Relaxed structures: Nb4WGe3

Films of Nb4WGe3 were cut with (100) or (101) faces. Each has the bulk's composition, and bare surfaces. Indices refer to the conventional cell of the ordered crystal (I4/mcm). The in-plane lattice was held at the bulk's, and all atoms relaxed.

Nb4WGe3 (I4/mcm), relaxed in PBEsol:
{"group": "I4/mcm", "cell": {"a": 10.034, "c": 5.092}, "sites": [["Ge", "4a", 0, 0, 0.25], ["Ge", "8h", 0.1648, 0.3352, 0.5], ["Nb", "16k", 0.0763, 0.2251, 0], ["W", "4b", 0, 0.5, 0.25]]}

The (100) surface of Nb4WGe3 (I4/mcm), 10.0 Å film, relaxed in r2SCAN:
32
Lattice="10.1007 0 0 0 5.1192 0 0 0 22.5327" pbc="T T F"
Nb 5.892 0 6.686
Nb 4.209 2.56 6.686
Ge 8.473 0 7.086
Ge 1.627 2.56 7.086
Nb 2.718 0 7.901
Nb 7.383 2.56 7.901
W 0 1.28 8.749
W 0 3.839 8.749
Ge 5.05 1.28 8.762
Ge 5.05 3.839 8.762
Nb 7.288 0 9.545
Nb 2.813 2.56 9.545
Ge 1.673 0 10.368
Ge 8.428 2.56 10.368
Nb 4.276 0 11.009
Nb 5.824 2.56 11.009
Nb 9.327 0 11.524
Nb 0.774 2.56 11.524
Ge 6.723 0 12.165
Ge 3.378 2.56 12.165
Nb 2.238 0 12.988
Nb 7.863 2.56 12.988
Ge 0 1.28 13.771
W 5.05 1.28 13.784
Ge 0 3.839 13.771
W 5.05 3.839 13.784
Nb 7.768 0 14.632
Nb 2.333 2.56 14.632
Ge 3.423 0 15.447
Ge 6.678 2.56 15.447
Nb 0.842 0 15.847
Nb 9.259 2.56 15.847

The (100) surface of Nb4WGe3 (I4/mcm), 10.0 Å film, relaxed in PBEsol:
32
Lattice="10.0342 0 0 0 5.0923 0 0 0 22.5327" pbc="T T F"
Nb 5.838 0 6.717
Nb 4.196 2.546 6.717
Ge 8.409 0 7.103
Ge 1.625 2.546 7.103
Nb 2.7 0 7.917
Nb 7.334 2.546 7.917
W 0 1.273 8.771
Ge 5.017 1.273 8.788
W 0 3.819 8.771
Ge 5.017 3.819 8.788
Nb 7.246 0 9.553
Nb 2.788 2.546 9.553
Ge 1.675 0 10.377
Ge 8.359 2.546 10.377
Nb 4.253 0 11.02
Nb 5.781 2.546 11.02
Nb 9.27 0 11.512
Nb 0.764 2.546 11.512
Ge 6.692 0 12.156
Ge 3.342 2.546 12.156
Nb 2.229 0 12.98
Nb 7.805 2.546 12.98
Ge 0 1.273 13.745
Ge 0 3.819 13.745
W 5.017 1.273 13.762
W 5.017 3.819 13.762
Nb 7.717 0 14.616
Nb 2.317 2.546 14.616
Ge 3.392 0 15.43
Ge 6.642 2.546 15.43
Nb 0.821 0 15.815
Nb 9.213 2.546 15.815

The (101) surface of Nb4WGe3 (I4/mcm), 11.4 Å film, relaxed in r2SCAN:
40
Lattice="7.5871 0.001 0 -0.8646 7.5376 0 0 0 23.6592" pbc="T T F"
Nb 5.578 5.43 6.829
Ge 7.141 0.451 6.955
Ge 3.237 1.643 6.983
W 3.12 4.228 7.303
Nb 1.092 6.747 7.314
Ge 0.304 4.233 7.483
Nb 5.595 2.697 7.6
Nb 3.817 7.132 8.084
Nb 1.108 1.998 8.66
Ge 4.653 4.855 9.305
Nb -0.733 6.398 9.344
Ge 6.318 1.103 9.534
W 2.013 4.912 9.484
Nb 3.834 2.319 9.712
Ge 1.612 7.533 9.947
Nb 6.869 3.674 10.279
Nb 3.978 6.954 11.075
Ge 1.64 3.116 11.443
Nb 0.317 0.803 11.702
Ge 5.454 1.965 11.83
W 1.194 5.695 11.83
Nb 4.022 4.266 11.957
Ge 6.169 5.845 12.216
Nb 2.992 1.067 12.585
Nb 6.99 3.566 13.38
Ge 2.972 6.32 13.713
Nb 5.991 0.396 13.947
Ge 4.5 2.725 14.125
W 0.323 6.419 14.175
Nb 2.113 3.86 14.315
Ge 0.83 1.498 14.354
Nb 5.118 5.189 14.999
Nb 3.187 0.927 15.576
Nb 6.166 2.188 16.06
Ge -0.156 4.643 16.176
Nb 2.25 5.714 16.345
W -0.483 7.441 16.356
Ge 3.758 3.468 16.704
Ge 4.523 7.264 16.676
Nb 1.295 2.482 16.83

The (101) surface of Nb4WGe3 (I4/mcm), 11.4 Å film, relaxed in PBEsol:
40
Lattice="7.5383 0 0 -0.86 7.4891 0 0 0 23.6592" pbc="T T F"
Nb 5.543 5.392 6.848
Ge 7.102 0.456 6.983
Ge 3.211 1.622 7.016
W 3.102 4.2 7.328
Nb 1.086 6.703 7.342
Ge 0.298 4.202 7.517
Nb 5.558 2.689 7.615
Nb 3.8 7.08 8.102
Nb 1.099 1.982 8.691
Ge 4.63 4.823 9.324
Nb -0.73 6.356 9.361
Ge 6.277 1.099 9.542
W 1.998 4.877 9.498
Nb 3.808 2.304 9.727
Ge 2.463 0.001 9.957
Nb 6.823 3.654 10.301
Nb 3.953 6.909 11.074
Ge 1.63 3.085 11.445
Nb 0.312 0.793 11.7
Ge 5.416 1.949 11.83
W 1.184 5.657 11.83
Nb 3.99 4.235 11.959
Ge 6.117 5.806 12.214
Nb 2.973 1.061 12.585
Nb 6.95 3.541 13.358
Ge 2.959 6.282 13.702
Nb 5.953 0.392 13.932
Ge 4.474 2.707 14.117
W 0.317 6.376 14.161
Ge 0.823 1.495 14.335
Nb 2.098 3.834 14.298
Nb 5.082 5.153 14.968
Nb 3.16 0.929 15.558
Nb 6.135 2.174 16.044
Ge -0.16 4.61 16.142
Nb 2.235 5.678 16.317
W -0.482 7.396 16.331
Ge 4.483 7.21 16.643
Ge 3.741 3.454 16.676
Nb 1.284 2.468 16.812
